Relaxed crystal structures

RbMn3O6 (C2/m), relaxed in r2SCAN:
{"group": "C2/m", "cell": {"a": 13.787, "b": 2.891, "c": 14.496, "beta": 122.46}, "sites": [["Rb", "4i", 0.9086, 0.5, 0.2877], ["Mn", "4i", 0.2172, 0, 0.4011], ["Mn", "4i", 0.0987, 0.5, 0.1818], ["Mn", "4i", 0.167, 0, 0.0125], ["O", "4i", 0.3403, 0, 0.5511], ["O", "4i", 0.0795, 0, 0.2607], ["O", "4i", 0.2729, 0.5, 0.3589], ["O", "4i", 0.1443, 0, 0.1284], ["O", "4i", 0.9299, 0.5, 0.0589], ["O", "4i", 0.2214, 0, 0.9163]]}

RbCr3O6 (C2/m), relaxed in r2SCAN:
{"group": "C2/m", "cell": {"a": 13.565, "b": 2.969, "c": 13.937, "beta": 120.71}, "sites": [["Rb", "4i", 0.8949, 0.5, 0.2898], ["Cr", "4i", 0.1978, 0, 0.3976], ["Cr", "4i", 0.0903, 0.5, 0.1863], ["Cr", "4i", 0.1606, 0, 0.0084], ["O", "4i", 0.3419, 0, 0.5375], ["O", "4i", 0.0555, 0, 0.2567], ["O", "4i", 0.2337, 0.5, 0.327], ["O", "4i", 0.1297, 0, 0.1249], ["O", "4i", 0.9375, 0.5, 0.0664], ["O", "4i", 0.2302, 0, 0.9183]]}

RbMn2CrO6 (C2/m), relaxed in r2SCAN:
{"group": "C2/m", "cell": {"a": 13.652, "b": 2.93, "c": 14.005, "beta": 121.26}, "sites": [["Rb", "4i", 0.8953, 0.5, 0.2876], ["Mn", "4i", 0.199, 0, 0.3959], ["Cr", "4i", 0.0894, 0.5, 0.1847], ["Mn", "4i", 0.1645, 0, 0.0129], ["O", "4i", 0.3407, 0, 0.5396], ["O", "4i", 0.0599, 0, 0.2632], ["O", "4i", 0.2409, 0.5, 0.3354], ["O", "4i", 0.1342, 0, 0.126], ["O", "4i", 0.9318, 0.5, 0.0635], ["O", "4i", 0.2275, 0, 0.9166]]}

Rb2Mn5O10 (C2/m), relaxed in r2SCAN:
{"group": "C2/m", "cell": {"a": 13.611, "b": 2.904, "c": 10.063, "beta": 91.51}, "sites": [["Rb", "4i", 0.7569, 0.5, 0.3315], ["Mn", "2c", 0, 0, 0.5], ["Mn", "4i", 0.0032, 0.5, 0.2316], ["Mn", "4i", 0.1578, 0, 0.0142], ["O", "4i", 0.9392, 0, 0.3246], ["O", "4i", 0.0815, 0.5, 0.4431], ["O", "4i", 0.0763, 0, 0.1617], ["O", "4i", 0.9003, 0.5, 0.0739], ["O", "4i", 0.2677, 0, 0.9007]]}

RbCoMn2O4 (I-4), relaxed in r2SCAN:
{"group": "I-4", "cell": {"a": 5.179, "c": 8.096}, "sites": [["Co", "2a", 0, 0, 0], ["Rb", "2b", 0, 0, 0.5], ["Mn", "2c", 0, 0.5, 0.25], ["Mn", "2d", 0, 0.5, 0.75], ["O", "8g", 0.1823, 0.2015, 0.1668]]}

RbMn2RuO6 (C2/m), relaxed in r2SCAN:
{"group": "C2/m", "cell": {"a": 13.78, "b": 3.027, "c": 14.119, "beta": 121.89}, "sites": [["Rb", "4i", 0.8944, 0.5, 0.2906], ["Mn", "4i", 0.1967, 0, 0.3971], ["Mn", "4i", 0.0887, 0.5, 0.1888], ["Ru", "4i", 0.1609, 0, 0.0136], ["O", "4i", 0.3395, 0, 0.5384], ["O", "4i", 0.058, 0, 0.2655], ["O", "4i", 0.2359, 0.5, 0.336], ["O", "4i", 0.1377, 0, 0.1354], ["O", "4i", 0.9416, 0.5, 0.0664], ["O", "4i", 0.2224, 0, 0.9114]]}

RbMn3O6 (Cmcm), relaxed in r2SCAN:
{"group": "Cmcm", "cell": {"a": 8.538, "b": 5.063, "c": 13.525}, "sites": [["Rb", "4c", 0, 0.6836, 0.25], ["Mn", "4a", 0, 0, 0], ["Mn", "8e", 0.3343, 0, 0], ["O", "8f", 0, 0.3596, 0.075], ["O", "16h", 0.1695, 0.8292, 0.0715]]}

RbMn3O6 (P2/m), relaxed in r2SCAN:
{"group": "P2/m", "cell": {"a": 9.278, "b": 2.897, "c": 9.899, "beta": 99.01}, "sites": [["Rb", "2n", 0.6629, 0.5, 0.3285], ["Mn", "1c", 0, 0, 0.5], ["Mn", "2n", 0.0189, 0.5, 0.2342], ["Mn", "2m", 0.2382, 0, 0.0379], ["Mn", "1e", 0.5, 0.5, 0], ["O", "2m", 0.9152, 0, 0.3098], ["O", "2n", 0.1185, 0.5, 0.4565], ["O", "2m", 0.1282, 0, 0.177], ["O", "2n", 0.8565, 0.5, 0.0549], ["O", "2m", 0.3868, 0, 0.9136], ["O", "2n", 0.3651, 0.5, 0.1228]]}
